Relaxed structures from a DFT study of Cl at the Σ5 (310)[001] symmetric tilt grain boundary in fcc Ir

They can include metastable forms and reference structures, such as a clean host or a free molecule. Learned potentials proposed many of the starting structures, and made any amorphous part.

A periodic cell (ClIr175), relaxed in r2SCAN with the first 24 atoms held:
176
Lattice="7.69 6.0794 0 -7.69 6.0794 0 0 0 27.5599" pbc="T T T"
Ir -0.961 2.527 0.591
Ir 2.884 2.526 0.591
Ir -0.961 8.606 0.591
Ir 2.884 8.606 0.591
Ir -6.729 6.672 1.089
Ir -2.884 6.672 1.089
Ir 0.961 6.672 1.089
Ir 4.806 6.672 1.089
Ir -4.806 4.866 1.811
Ir -0.961 4.866 1.811
Ir 2.884 4.866 1.811
Ir -0.961 10.945 1.811
Ir -0.961 1.826 25.749
Ir -4.806 7.905 25.749
Ir -0.961 7.905 25.749
Ir 2.884 7.905 25.749
Ir -2.884 3.633 26.471
Ir 0.961 3.632 26.471
Ir -2.884 9.712 26.471
Ir 0.961 9.712 26.471
Ir -4.806 5.566 26.968
Ir -0.961 5.566 26.968
Ir 2.884 5.566 26.968
Ir 6.729 5.566 26.968
Ir -2.882 3.019 2.312
Ir 0.961 3.019 2.311
Ir -2.884 9.096 2.313
Ir 0.963 9.095 2.312
Ir -0.962 1.223 2.911
Ir -4.807 7.302 2.909
Ir -0.961 7.303 2.911
Ir 2.884 7.302 2.909
Ir -6.731 5.449 3.536
Ir -2.885 5.449 3.538
Ir 0.959 5.449 3.538
Ir 4.805 5.449 3.537
Ir -0.963 3.637 4.183
Ir 2.88 3.636 4.182
Ir -0.962 9.711 4.195
Ir 2.883 9.716 4.182
Ir -2.884 7.903 4.75
Ir 0.96 7.903 4.75
Ir 4.805 7.905 4.75
Ir 0.962 1.825 4.75
Ir 6.727 6.073 5.349
Ir -4.806 6.075 5.351
Ir -0.962 6.07 5.355
Ir 2.881 6.075 5.35
Ir -2.883 4.255 5.974
Ir 0.958 4.256 5.975
Ir 4.795 4.26 5.977
Ir 0.969 10.339 5.977
Ir -0.962 2.413 6.597
Ir 2.887 2.414 6.597
Ir -0.963 8.495 6.591
Ir 2.877 8.494 6.597
Ir -6.727 6.697 7.164
Ir -2.881 6.696 7.178
Ir 0.955 6.696 7.178
Ir 4.799 6.697 7.164
Ir -4.804 4.857 7.79
Ir -0.963 4.862 7.816
Ir 2.879 4.856 7.79
Ir -0.963 10.941 7.796
Ir -2.887 3.04 8.409
Ir 0.96 3.04 8.41
Ir -2.879 9.115 8.408
Ir 0.952 9.115 8.407
Ir -0.964 1.193 9.005
Ir -4.801 7.296 9.01
Ir -0.964 7.275 9.04
Ir 2.874 7.297 9.009
Ir -6.721 5.478 9.579
Ir -2.876 5.473 9.598
Ir 0.949 5.473 9.598
Ir 4.795 5.478 9.579
Ir -0.964 3.615 10.193
Ir 2.88 3.673 10.224
Ir -0.964 9.708 10.238
Ir 2.882 9.752 10.224
Ir -2.865 7.897 10.846
Ir 0.933 7.896 10.846
Ir 4.797 7.885 10.849
Ir 0.965 1.806 10.85
Ir -4.796 6.116 11.428
Ir 2.866 6.117 11.428
Ir 6.724 6.08 11.441
Ir -2.897 4.225 11.954
Ir 0.968 4.225 11.955
Ir 4.791 4.262 11.954
Ir 0.968 10.341 11.953
Cl -0.964 5.686 12.437
Ir -0.964 2.402 12.665
Ir 2.868 2.449 12.672
Ir 2.895 8.529 12.672
Ir -0.965 8.742 12.731
Ir -6.729 6.584 13.179
Ir 4.799 6.585 13.18
Ir -2.972 6.68 13.2
Ir 1.045 6.68 13.201
Ir -2.893 3.527 14.376
Ir 0.968 3.528 14.377
Ir -2.904 9.635 14.373
Ir 0.981 9.633 14.372
Ir -4.809 5.473 14.876
Ir -0.963 5.484 14.902
Ir 2.882 5.473 14.876
Ir 6.727 5.488 14.873
Ir 0.959 1.2 15.592
Ir -2.895 7.3 15.62
Ir 0.966 7.3 15.621
Ir 4.802 7.28 15.593
Ir -0.964 3.028 16.107
Ir 2.88 3.059 16.112
Ir -0.964 9.139 16.09
Ir 2.882 9.137 16.112
Ir -2.878 4.849 16.699
Ir 0.95 4.85 16.7
Ir 4.802 4.852 16.701
Ir 0.959 10.931 16.7
Ir -4.812 6.7 17.331
Ir -0.963 6.706 17.333
Ir 2.886 6.701 17.332
Ir 6.727 6.699 17.326
Ir -2.884 2.433 17.974
Ir 0.961 2.433 17.973
Ir -2.88 8.519 17.979
Ir 0.957 8.519 17.979
Ir -0.963 4.245 18.542
Ir -4.805 4.251 18.541
Ir 2.879 4.251 18.541
Ir -0.963 10.33 18.541
Ir -6.732 6.079 19.146
Ir -2.885 6.08 19.145
Ir 0.958 6.08 19.145
Ir 4.805 6.078 19.146
Ir -0.962 1.815 19.763
Ir -4.806 7.896 19.763
Ir -0.962 7.898 19.774
Ir 2.883 7.896 19.764
Ir -2.886 3.658 20.388
Ir 0.96 3.658 20.388
Ir -2.884 9.738 20.392
Ir 0.959 9.738 20.391
Ir -4.807 5.454 20.961
Ir -0.962 5.453 20.96
Ir 2.884 5.453 20.961
Ir 6.728 5.454 20.962
Ir 0.96 1.216 21.587
Ir -2.885 7.295 21.587
Ir 0.96 7.295 21.587
Ir 4.805 7.296 21.587
Ir -0.961 3.032 22.204
Ir 2.884 3.032 22.205
Ir -0.961 9.112 22.208
Ir 2.884 9.111 22.206
Ir -2.884 4.862 22.808
Ir 0.962 4.862 22.807
Ir 4.805 4.864 22.81
Ir 0.962 10.943 22.811
Ir -4.808 6.676 23.376
Ir -0.963 6.674 23.376
Ir 2.882 6.676 23.376
Ir 6.727 6.675 23.375
Ir -2.884 2.409 24.022
Ir 0.961 2.408 24.022
Ir -2.884 8.488 24.023
Ir 0.961 8.488 24.023
Ir -4.806 4.261 24.648
Ir -0.96 4.261 24.648
Ir 2.884 4.262 24.648
Ir -0.961 10.34 24.646
Ir -6.728 6.056 25.248
Ir -2.883 6.056 25.247
Ir 0.963 6.056 25.246
Ir 4.807 6.056 25.247

A periodic cell (ClIr176), relaxed in r2SCAN with the first 24 atoms held:
177
Lattice="7.69 6.0794 0 -7.69 6.0794 0 0 0 27.5599" pbc="T T T"
Ir -0.961 2.527 0.591
Ir 2.884 2.526 0.591
Ir -0.961 8.606 0.591
Ir 2.884 8.606 0.591
Ir -6.729 6.672 1.089
Ir -2.884 6.672 1.089
Ir 0.961 6.672 1.089
Ir 4.806 6.672 1.089
Ir -4.806 4.866 1.811
Ir -0.961 4.866 1.811
Ir 2.884 4.866 1.811
Ir -0.961 10.945 1.811
Ir -0.961 1.826 25.749
Ir -4.806 7.905 25.749
Ir -0.961 7.905 25.749
Ir 2.884 7.905 25.749
Ir -2.884 3.633 26.471
Ir 0.961 3.632 26.471
Ir -2.884 9.712 26.471
Ir 0.961 9.712 26.471
Ir -4.806 5.566 26.968
Ir -0.961 5.566 26.968
Ir 2.884 5.566 26.968
Ir 6.729 5.566 26.968
Ir -2.883 3.026 2.306
Ir 0.96 3.025 2.303
Ir -2.883 9.107 2.303
Ir 0.962 9.105 2.304
Ir -0.962 1.229 2.904
Ir -4.806 7.31 2.903
Ir -0.961 7.309 2.905
Ir 2.884 7.312 2.904
Ir -6.73 5.461 3.528
Ir -2.886 5.461 3.53
Ir 0.961 5.463 3.526
Ir 4.802 5.463 3.526
Ir -0.964 3.651 4.173
Ir 2.879 3.653 4.167
Ir -0.965 9.73 4.173
Ir 2.882 9.729 4.177
Ir 0.955 1.84 4.739
Ir -2.889 7.922 4.735
Ir 0.961 7.923 4.738
Ir 4.809 7.919 4.741
Ir -4.811 6.09 5.341
Ir -0.961 6.097 5.34
Ir 2.883 6.097 5.338
Ir 6.727 6.092 5.343
Ir -2.881 4.279 5.96
Ir 0.957 4.278 5.958
Ir 4.802 4.282 5.954
Ir 0.959 10.355 5.958
Ir -0.968 2.44 6.586
Ir 2.865 2.452 6.563
Ir -0.966 8.517 6.571
Ir 2.893 8.524 6.59
Ir -2.9 6.731 7.149
Ir -6.733 6.722 7.153
Ir 0.969 6.73 7.153
Ir 4.805 6.728 7.156
Ir -4.812 4.88 7.779
Ir -0.967 4.897 7.765
Ir 2.882 4.892 7.77
Ir -0.963 10.963 7.773
Ir -2.871 3.082 8.415
Ir 0.942 3.084 8.4
Ir 0.955 9.148 8.385
Ir -2.899 9.151 8.363
Ir -0.968 1.25 9.013
Ir -4.835 7.347 8.959
Ir -0.963 7.313 8.981
Ir 2.9 7.332 9.007
Ir -6.727 5.514 9.582
Ir -2.905 5.528 9.56
Ir 0.967 5.523 9.555
Ir 4.797 5.517 9.559
Ir -0.957 3.734 10.205
Ir 2.89 3.711 10.198
Ir -0.978 9.728 10.164
Ir 2.864 9.768 10.196
Ir 0.922 1.884 10.848
Ir 0.959 7.885 10.812
Ir -2.868 7.961 10.801
Ir 4.867 7.978 10.904
Ir 6.707 6.025 11.312
Ir -4.752 6.288 11.346
Ir -0.97 6.129 11.439
Ir 2.927 6.163 11.45
Ir 1.07 4.359 11.947
Ir 0.853 10.218 11.941
Ir 4.826 4.289 11.955
Ir -3.092 4.375 11.971
Ir 2.928 2.611 12.639
Ir -0.991 8.518 12.655
Ir 2.891 8.523 12.657
Ir -1.038 3.254 12.796
Cl -5.964 5.81 13.192
Ir 0.98 6.648 13.196
Ir 4.862 6.607 13.188
Ir -2.874 6.685 13.197
Ir -0.077 1.155 13.352
Ir -2.988 3.535 14.418
Ir 1.038 3.501 14.391
Ir 0.895 9.472 14.394
Ir -2.863 9.577 14.378
Ir -0.958 5.411 14.815
Ir 2.896 5.437 14.874
Ir -4.728 5.423 15.041
Ir 6.674 5.369 14.976
Ir -2.853 7.238 15.642
Ir 0.944 7.202 15.639
Ir 4.785 7.244 15.617
Ir 0.963 1.166 15.688
Ir -0.969 3.012 16.131
Ir 2.911 2.987 16.14
Ir 2.853 9.041 16.165
Ir -0.975 9.065 16.163
Ir 0.97 4.793 16.709
Ir 4.786 4.796 16.736
Ir 0.95 10.879 16.735
Ir -2.886 4.802 16.751
Ir -0.959 6.625 17.371
Ir 2.881 6.646 17.354
Ir -4.785 6.672 17.396
Ir 6.71 6.661 17.362
Ir -2.881 2.393 17.991
Ir 0.962 2.394 18.001
Ir -2.874 8.464 18.015
Ir 0.948 8.46 18.008
Ir -4.814 4.207 18.572
Ir -0.951 4.199 18.573
Ir 2.883 4.205 18.566
Ir -0.964 10.288 18.571
Ir -6.732 6.043 19.172
Ir -2.874 6.033 19.191
Ir 0.964 6.029 19.169
Ir 4.8 6.04 19.169
Ir -0.965 1.783 19.788
Ir -4.805 7.862 19.804
Ir -0.958 7.855 19.795
Ir 2.884 7.856 19.782
Ir -2.882 3.622 20.411
Ir 0.966 3.615 20.411
Ir -2.885 9.705 20.413
Ir 0.96 9.704 20.407
Ir -4.808 5.421 20.983
Ir -0.956 5.419 20.981
Ir 2.884 5.421 20.982
Ir 6.728 5.422 20.98
Ir 0.959 1.187 21.606
Ir -2.885 7.269 21.61
Ir 0.963 7.266 21.603
Ir 4.806 7.265 21.602
Ir -0.96 3.008 22.224
Ir 2.883 3.012 22.227
Ir -0.96 9.086 22.22
Ir 2.886 9.086 22.217
Ir -2.883 4.842 22.822
Ir 0.962 4.845 22.827
Ir 4.808 4.843 22.823
Ir 0.961 10.921 22.821
Ir -4.809 6.658 23.39
Ir -0.962 6.658 23.388
Ir 2.885 6.657 23.387
Ir 6.728 6.658 23.388
Ir -2.884 2.394 24.029
Ir 0.96 2.396 24.031
Ir -2.884 8.476 24.031
Ir 0.962 8.473 24.029
Ir -4.806 4.251 24.655
Ir -0.96 4.252 24.656
Ir 2.886 4.252 24.658
Ir -0.96 10.33 24.655
Ir -6.728 6.049 25.254
Ir -2.883 6.05 25.253
Ir 4.808 6.049 25.255
Ir 0.962 6.051 25.256

A periodic cell (ClIr175), relaxed in r2SCAN with the first 24 atoms held:
176
Lattice="7.69 6.0794 0 -7.69 6.0794 0 0 0 27.5599" pbc="T T T"
Ir -0.961 2.527 0.591
Ir 2.884 2.526 0.591
Ir -0.961 8.606 0.591
Ir 2.884 8.606 0.591
Ir -6.729 6.672 1.089
Ir -2.884 6.672 1.089
Ir 0.961 6.672 1.089
Ir 4.806 6.672 1.089
Ir -4.806 4.866 1.811
Ir -0.961 4.866 1.811
Ir 2.884 4.866 1.811
Ir -0.961 10.945 1.811
Ir -0.961 1.826 25.749
Ir -4.806 7.905 25.749
Ir -0.961 7.905 25.749
Ir 2.884 7.905 25.749
Ir -2.884 3.633 26.471
Ir 0.961 3.632 26.471
Ir -2.884 9.712 26.471
Ir 0.961 9.712 26.471
Ir -4.806 5.566 26.968
Ir -0.961 5.566 26.968
Ir 2.884 5.566 26.968
Ir 6.729 5.566 26.968
Ir -2.883 3.014 2.313
Ir 0.96 3.014 2.315
Ir -2.883 9.094 2.312
Ir 0.962 9.094 2.313
Ir -0.964 1.215 2.913
Ir -4.807 7.301 2.913
Ir -0.96 7.299 2.912
Ir 2.883 7.299 2.911
Ir -6.725 5.447 3.537
Ir -2.885 5.448 3.538
Ir 0.958 5.446 3.54
Ir 4.804 5.444 3.533
Ir -0.965 3.632 4.184
Ir 2.879 3.631 4.183
Ir -0.961 9.714 4.184
Ir 2.886 9.716 4.183
Ir 0.957 1.82 4.751
Ir -2.88 7.9 4.756
Ir 0.962 7.9 4.75
Ir 4.795 7.905 4.761
Ir 6.726 6.074 5.339
Ir -4.806 6.071 5.36
Ir -0.962 6.068 5.357
Ir 2.882 6.065 5.354
Ir 0.955 4.242 5.973
Ir -2.88 4.25 5.977
Ir 4.804 4.256 5.963
Ir 0.962 10.332 5.973
Ir -0.964 2.398 6.599
Ir 2.889 2.408 6.608
Ir -0.953 8.499 6.607
Ir 2.887 8.486 6.594
Ir -6.725 6.693 7.176
Ir -2.888 6.679 7.168
Ir 0.964 6.682 7.163
Ir 4.801 6.693 7.174
Ir -0.966 4.841 7.802
Ir -4.81 4.851 7.806
Ir 2.87 4.855 7.795
Ir -0.948 10.973 7.753
Ir -2.888 3.034 8.424
Ir 0.959 3.023 8.424
Ir -2.934 9.145 8.365
Ir 1.006 9.112 8.39
Ir -0.961 1.178 9.036
Ir -0.901 7.21 8.998
Ir -4.81 7.275 9.031
Ir 2.869 7.287 9.023
Ir 0.966 5.444 9.599
Ir -6.747 5.458 9.6
Ir -2.896 5.453 9.599
Ir 4.788 5.506 9.591
Cl -1.334 9.236 10.07
Ir -0.967 3.644 10.244
Ir 2.895 3.659 10.248
Ir 2.834 9.742 10.254
Ir 0.956 1.784 10.872
Ir 0.978 7.854 10.923
Ir 4.796 7.877 10.864
Ir -2.935 7.836 10.998
Ir -4.829 6.067 11.478
Ir -0.955 6.07 11.497
Ir 2.888 6.074 11.469
Ir 6.719 6.105 11.466
Ir -2.898 4.217 11.964
Ir 0.958 4.215 11.967
Ir 4.751 4.279 12.009
Ir 0.905 10.284 11.953
Ir -0.971 2.421 12.704
Ir 2.851 2.407 12.741
Ir 2.877 8.5 12.712
Ir -0.929 8.406 12.923
Ir -2.905 6.51 13.226
Ir 0.993 6.524 13.21
Ir -6.753 6.554 13.192
Ir 4.807 6.593 13.199
Ir -2.883 3.561 14.378
Ir 0.957 3.563 14.38
Ir -2.894 9.652 14.388
Ir 0.971 9.665 14.374
Ir -4.814 5.489 14.892
Ir -0.966 5.483 14.893
Ir 2.887 5.493 14.895
Ir 6.72 5.498 14.878
Ir 0.955 1.218 15.593
Ir -2.893 7.303 15.6
Ir 0.965 7.307 15.591
Ir 4.804 7.301 15.599
Ir -0.964 3.07 16.102
Ir 2.877 3.068 16.103
Ir -0.962 9.149 16.085
Ir 2.883 9.151 16.1
Ir -2.887 4.864 16.707
Ir 0.958 4.866 16.705
Ir 4.805 4.866 16.709
Ir 0.955 10.946 16.707
Ir -4.809 6.716 17.328
Ir -0.962 6.72 17.324
Ir 2.88 6.717 17.329
Ir 6.727 6.715 17.327
Ir -2.884 2.448 17.975
Ir 0.959 2.449 17.973
Ir -2.882 8.53 17.973
Ir 0.961 8.529 17.972
Ir -4.809 4.26 18.542
Ir -0.964 4.261 18.541
Ir 2.882 4.258 18.544
Ir -0.962 10.336 18.541
Ir -6.732 6.091 19.146
Ir -2.885 6.091 19.144
Ir 0.958 6.092 19.145
Ir 4.803 6.09 19.145
Ir -0.963 1.825 19.763
Ir -4.807 7.906 19.762
Ir -0.962 7.905 19.762
Ir 2.883 7.905 19.763
Ir -2.886 3.667 20.389
Ir 0.959 3.667 20.389
Ir -2.884 9.746 20.391
Ir 0.96 9.747 20.39
Ir -4.806 5.462 20.96
Ir -0.962 5.462 20.959
Ir 2.883 5.461 20.96
Ir 6.728 5.462 20.961
Ir 0.96 1.224 21.586
Ir -2.885 7.303 21.586
Ir 0.959 7.303 21.586
Ir 4.804 7.303 21.586
Ir -0.961 3.037 22.205
Ir 2.884 3.038 22.205
Ir -0.961 9.117 22.205
Ir 2.884 9.117 22.205
Ir -2.884 4.868 22.808
Ir 0.961 4.868 22.807
Ir 4.805 4.868 22.808
Ir 0.961 10.948 22.808
Ir -4.808 6.68 23.375
Ir -0.963 6.68 23.375
Ir 2.881 6.68 23.375
Ir 6.727 6.68 23.375
Ir -2.884 2.412 24.022
Ir 0.961 2.412 24.023
Ir -2.884 8.492 24.023
Ir 0.961 8.492 24.023
Ir -4.805 4.264 24.648
Ir -0.961 4.263 24.647
Ir 2.885 4.264 24.648
Ir -0.96 10.343 24.647
Ir -6.728 6.058 25.246
Ir -2.883 6.058 25.247
Ir 0.962 6.058 25.247
Ir 4.807 6.058 25.247

A slab (ClIr175), relaxed in r2SCAN with the first 24 atoms held:
176
Lattice="7.69 6.0794 0 -7.69 6.0794 0 0 0 39.18" pbc="T T F"
Ir -0.961 1.838 17.777
Ir -4.806 7.916 17.777
Ir -0.96 7.917 17.777
Ir 2.884 7.917 17.777
Ir -2.883 3.642 18.5
Ir 0.962 3.641 18.5
Ir -2.883 9.721 18.5
Ir 0.962 9.721 18.5
Ir -4.806 5.579 18.999
Ir -0.961 5.579 18.999
Ir 2.884 5.579 18.999
Ir 6.73 5.579 18.999
Ir -0.961 2.539 20.18
Ir 2.884 2.539 20.18
Ir -0.96 8.618 20.18
Ir 2.884 8.618 20.18
Ir -6.728 6.681 20.678
Ir -2.883 6.681 20.678
Ir 0.962 6.681 20.678
Ir 4.807 6.681 20.678
Ir -4.806 4.878 21.401
Ir -0.961 4.878 21.401
Ir 2.884 4.877 21.401
Ir -0.96 10.957 21.401
Ir -2.888 3.672 6.49
Ir 0.957 3.672 6.49
Ir -2.888 9.751 6.49
Ir 0.957 9.752 6.49
Ir -4.81 5.445 7.03
Ir -0.965 5.445 7.03
Ir 2.88 5.445 7.029
Ir 6.725 5.445 7.03
Ir 0.959 1.214 7.559
Ir -2.886 7.293 7.559
Ir 0.959 7.293 7.559
Ir 4.804 7.293 7.559
Ir -0.965 3.026 8.088
Ir 2.88 3.026 8.088
Ir -0.965 9.106 8.088
Ir 2.88 9.106 8.088
Ir -2.885 4.899 8.759
Ir 0.96 4.899 8.76
Ir 4.805 4.899 8.76
Ir 0.96 10.979 8.76
Ir -4.807 6.736 9.355
Ir -0.962 6.736 9.355
Ir 2.883 6.736 9.355
Ir 6.728 6.736 9.355
Ir -2.885 2.44 9.961
Ir 0.96 2.44 9.961
Ir -2.885 8.519 9.961
Ir 0.96 8.519 9.961
Ir -4.807 4.262 10.563
Ir -0.962 4.262 10.563
Ir 2.883 4.262 10.563
Ir -0.962 10.341 10.563
Ir -6.73 6.092 11.166
Ir -2.885 6.092 11.167
Ir 0.96 6.092 11.166
Ir 4.805 6.092 11.166
Ir -0.963 1.833 11.796
Ir -4.808 7.913 11.796
Ir -0.963 7.913 11.796
Ir 2.882 7.913 11.796
Ir -2.885 3.655 12.393
Ir 0.96 3.655 12.393
Ir -2.885 9.735 12.393
Ir 0.96 9.735 12.393
Ir -4.806 5.466 12.983
Ir -0.961 5.466 12.983
Ir 2.884 5.466 12.984
Ir 6.728 5.466 12.984
Ir 0.96 1.23 13.616
Ir -2.885 7.309 13.616
Ir 0.96 7.309 13.616
Ir 4.805 7.309 13.616
Ir -0.962 3.044 14.23
Ir 2.883 3.044 14.23
Ir -0.962 9.123 14.23
Ir 2.883 9.124 14.23
Ir -2.885 4.872 14.826
Ir 0.96 4.872 14.827
Ir 4.805 4.872 14.827
Ir 0.96 10.951 14.826
Ir -4.806 6.686 15.397
Ir -0.961 6.686 15.398
Ir 2.884 6.685 15.398
Ir 6.729 6.686 15.398
Ir -2.884 2.422 16.051
Ir 0.961 2.422 16.051
Ir -2.884 8.502 16.051
Ir 0.961 8.502 16.051
Ir -4.805 4.273 16.672
Ir -0.96 4.273 16.672
Ir 2.885 4.273 16.673
Ir -0.961 10.353 16.672
Ir -6.728 6.066 17.274
Ir -2.883 6.066 17.275
Ir 0.961 6.066 17.275
Ir 4.807 6.066 17.275
Ir -2.884 3.025 21.902
Ir 0.962 3.027 21.905
Ir -2.883 9.107 21.908
Ir 0.961 9.105 21.904
Ir -0.962 1.234 22.506
Ir -4.805 7.313 22.504
Ir -0.962 7.314 22.504
Ir 2.886 7.31 22.509
Ir -6.73 5.463 23.126
Ir -2.884 5.462 23.126
Ir 0.961 5.461 23.127
Ir 4.807 5.458 23.136
Ir -0.961 3.647 23.78
Ir 2.882 3.645 23.78
Ir -0.96 9.726 23.782
Ir 2.883 9.725 23.78
Ir 0.961 1.831 24.351
Ir -2.885 7.913 24.352
Ir 0.957 7.912 24.351
Ir 4.807 7.912 24.353
Ir -4.806 6.085 24.946
Ir -0.963 6.084 24.946
Ir 2.883 6.084 24.943
Ir 6.728 6.083 24.948
Ir -2.884 4.269 25.559
Ir 0.962 4.266 25.563
Ir 4.804 4.262 25.585
Ir 0.961 10.348 25.559
Ir -0.958 2.426 26.195
Ir 2.883 2.425 26.2
Ir -0.964 8.507 26.198
Ir 2.883 8.502 26.189
Ir -6.726 6.697 26.779
Ir -2.885 6.697 26.783
Ir 0.954 6.698 26.782
Ir 4.808 6.694 26.784
Ir -4.805 4.872 27.376
Ir -0.963 4.873 27.382
Ir 2.866 4.878 27.381
Ir -0.952 10.955 27.402
Ir 0.969 3.048 28.016
Ir -2.883 3.052 28.002
Ir -2.888 9.131 28.011
Ir 0.956 9.132 28.006
Ir -0.954 1.217 28.618
Ir -4.798 7.3 28.621
Ir -0.972 7.3 28.627
Ir 2.877 7.3 28.609
Ir -6.723 5.482 29.209
Ir -2.882 5.492 29.237
Ir 0.96 5.482 29.205
Ir 4.79 5.475 29.209
Ir -0.959 3.695 29.809
Ir -0.963 9.772 29.823
Ir 2.889 9.778 29.81
Ir 2.883 3.665 29.867
Ir 0.966 1.856 30.422
Ir 0.969 7.949 30.405
Ir 4.8 7.916 30.398
Ir -2.887 7.907 30.479
Ir -4.773 6.071 31.048
Ir -1.001 6.079 31.089
Ir 2.886 6.06 31.082
Ir 6.739 6.058 31.11
Ir -2.88 4.211 31.552
Ir 4.822 4.235 31.619
Ir 0.921 4.272 31.613
Ir 0.99 10.34 31.612
Ir -0.973 2.403 32.127
Ir -0.931 8.492 32.122
Ir 2.883 8.48 32.135
Ir 2.882 2.455 32.178
Ir -6.73 6.679 32.698
Ir 0.931 6.708 32.66
Ir 4.802 6.706 32.685
Cl -5.225 7.579 34.307

A slab (ClIr176), relaxed in r2SCAN with the first 24 atoms held:
177
Lattice="7.69 6.0794 0 -7.69 6.0794 0 0 0 39.18" pbc="T T F"
Ir -0.961 1.838 17.777
Ir -4.806 7.916 17.777
Ir -0.96 7.917 17.777
Ir 2.884 7.917 17.777
Ir -2.883 3.642 18.5
Ir 0.962 3.641 18.5
Ir -2.883 9.721 18.5
Ir 0.962 9.721 18.5
Ir -4.806 5.579 18.999
Ir -0.961 5.579 18.999
Ir 2.884 5.579 18.999
Ir 6.73 5.579 18.999
Ir -0.961 2.539 20.18
Ir 2.884 2.539 20.18
Ir -0.96 8.618 20.18
Ir 2.884 8.618 20.18
Ir -6.728 6.681 20.678
Ir -2.883 6.681 20.678
Ir 0.962 6.681 20.678
Ir 4.807 6.681 20.678
Ir -4.806 4.878 21.401
Ir -0.961 4.878 21.401
Ir 2.884 4.877 21.401
Ir -0.96 10.957 21.401
Cl 2.881 4.124 4.955
Ir 0.957 3.646 6.469
Ir -2.889 3.673 6.487
Ir -2.884 9.725 6.468
Ir 0.96 9.752 6.489
Ir -4.809 5.444 7.029
Ir -0.97 5.451 7.032
Ir 2.88 5.512 7.023
Ir 6.732 5.451 7.032
Ir 0.962 1.198 7.563
Ir -2.889 7.277 7.564
Ir 0.936 7.313 7.561
Ir 4.826 7.312 7.561
Ir -0.937 3.031 8.057
Ir 2.882 3.027 8.133
Ir -0.992 9.11 8.057
Ir 2.882 9.111 8.092
Ir -2.887 4.894 8.761
Ir 0.954 4.899 8.758
Ir 4.81 4.899 8.757
Ir 0.962 10.973 8.761
Ir 2.882 6.715 9.315
Ir -4.807 6.731 9.36
Ir -0.961 6.741 9.358
Ir 6.727 6.741 9.358
Ir -2.896 2.437 9.972
Ir 0.961 2.439 9.959
Ir -2.885 8.518 9.96
Ir 0.972 8.517 9.972
Ir -4.807 4.264 10.562
Ir -0.963 4.257 10.556
Ir 2.882 4.264 10.566
Ir -0.961 10.337 10.556
Ir -6.733 6.093 11.168
Ir -2.882 6.093 11.169
Ir 0.964 6.093 11.164
Ir 4.801 6.092 11.164
Ir -0.966 1.834 11.795
Ir -4.808 7.912 11.797
Ir -0.96 7.912 11.794
Ir 2.883 7.913 11.808
Ir -2.883 3.657 12.39
Ir 0.961 3.653 12.394
Ir -2.885 9.733 12.394
Ir 0.959 9.736 12.39
Ir -4.807 5.464 12.986
Ir -0.959 5.466 12.98
Ir 2.884 5.463 12.982
Ir 6.726 5.467 12.979
Ir 0.96 1.229 13.616
Ir -2.884 7.309 13.616
Ir 0.965 7.308 13.612
Ir 4.801 7.309 13.612
Ir -0.962 3.044 14.229
Ir 2.883 3.043 14.231
Ir -0.962 9.123 14.228
Ir 2.883 9.128 14.241
Ir -2.882 4.873 14.826
Ir 0.96 4.871 14.826
Ir 4.805 4.872 14.825
Ir 0.958 10.953 14.826
Ir -4.806 6.685 15.397
Ir -0.96 6.686 15.397
Ir 2.884 6.685 15.399
Ir 6.727 6.686 15.397
Ir -2.883 2.422 16.052
Ir 0.96 2.422 16.051
Ir -2.883 8.502 16.051
Ir 0.96 8.501 16.051
Ir -4.805 4.272 16.671
Ir -0.96 4.274 16.672
Ir 2.885 4.272 16.673
Ir -0.961 10.354 16.671
Ir -6.729 6.066 17.276
Ir -2.883 6.066 17.276
Ir 0.961 6.066 17.274
Ir 4.807 6.066 17.274
Ir -2.884 3.027 21.904
Ir 0.961 3.026 21.904
Ir -2.883 9.106 21.904
Ir 0.962 9.106 21.904
Ir -0.961 1.233 22.507
Ir -4.806 7.313 22.507
Ir -0.96 7.313 22.507
Ir 2.884 7.313 22.506
Ir -6.729 5.462 23.127
Ir -2.884 5.462 23.127
Ir 0.961 5.462 23.127
Ir 4.806 5.462 23.127
Ir -0.961 3.646 23.781
Ir 2.884 3.646 23.781
Ir -0.961 9.726 23.781
Ir 2.884 9.725 23.781
Ir 0.96 1.832 24.352
Ir -2.885 7.912 24.352
Ir 0.96 7.912 24.352
Ir 4.805 7.912 24.352
Ir -4.807 6.084 24.948
Ir -0.962 6.084 24.948
Ir 2.883 6.084 24.948
Ir 6.728 6.084 24.948
Ir -2.885 4.269 25.563
Ir 0.96 4.269 25.563
Ir 4.805 4.269 25.563
Ir 0.96 10.349 25.563
Ir -0.962 2.426 26.195
Ir 2.884 2.426 26.195
Ir -0.962 8.506 26.195
Ir 2.884 8.506 26.195
Ir -6.73 6.695 26.785
Ir -2.885 6.695 26.785
Ir 0.96 6.695 26.785
Ir 4.805 6.695 26.785
Ir -4.808 4.873 27.383
Ir -0.963 4.873 27.383
Ir 2.882 4.873 27.383
Ir -0.963 10.952 27.383
Ir -2.885 3.052 28.012
Ir 0.96 3.052 28.012
Ir -2.885 9.132 28.012
Ir 0.96 9.132 28.012
Ir -0.962 1.222 28.615
Ir -4.807 7.302 28.615
Ir -0.962 7.302 28.615
Ir 2.883 7.302 28.615
Ir -6.73 5.479 29.218
Ir -2.885 5.479 29.218
Ir 0.96 5.479 29.218
Ir 4.805 5.479 29.218
Ir -0.962 3.696 29.823
Ir 2.883 3.696 29.823
Ir -0.962 9.776 29.823
Ir 2.883 9.776 29.823
Ir 0.96 1.86 30.419
Ir -2.885 7.939 30.419
Ir 0.96 7.939 30.419
Ir 4.805 7.939 30.419
Ir -4.81 6.066 31.09
Ir -0.965 6.066 31.09
Ir 2.88 6.066 31.09
Ir 6.725 6.066 31.09
Ir -2.886 4.253 31.62
Ir 0.959 4.253 31.62
Ir 4.804 4.253 31.62
Ir 0.959 10.333 31.62
Ir -0.965 2.405 32.149
Ir 2.88 2.405 32.149
Ir -0.965 8.485 32.149
Ir 2.88 8.485 32.149
Ir -6.733 6.712 32.688
Ir -2.888 6.712 32.688
Ir 0.957 6.712 32.688
Ir 4.802 6.712 32.688
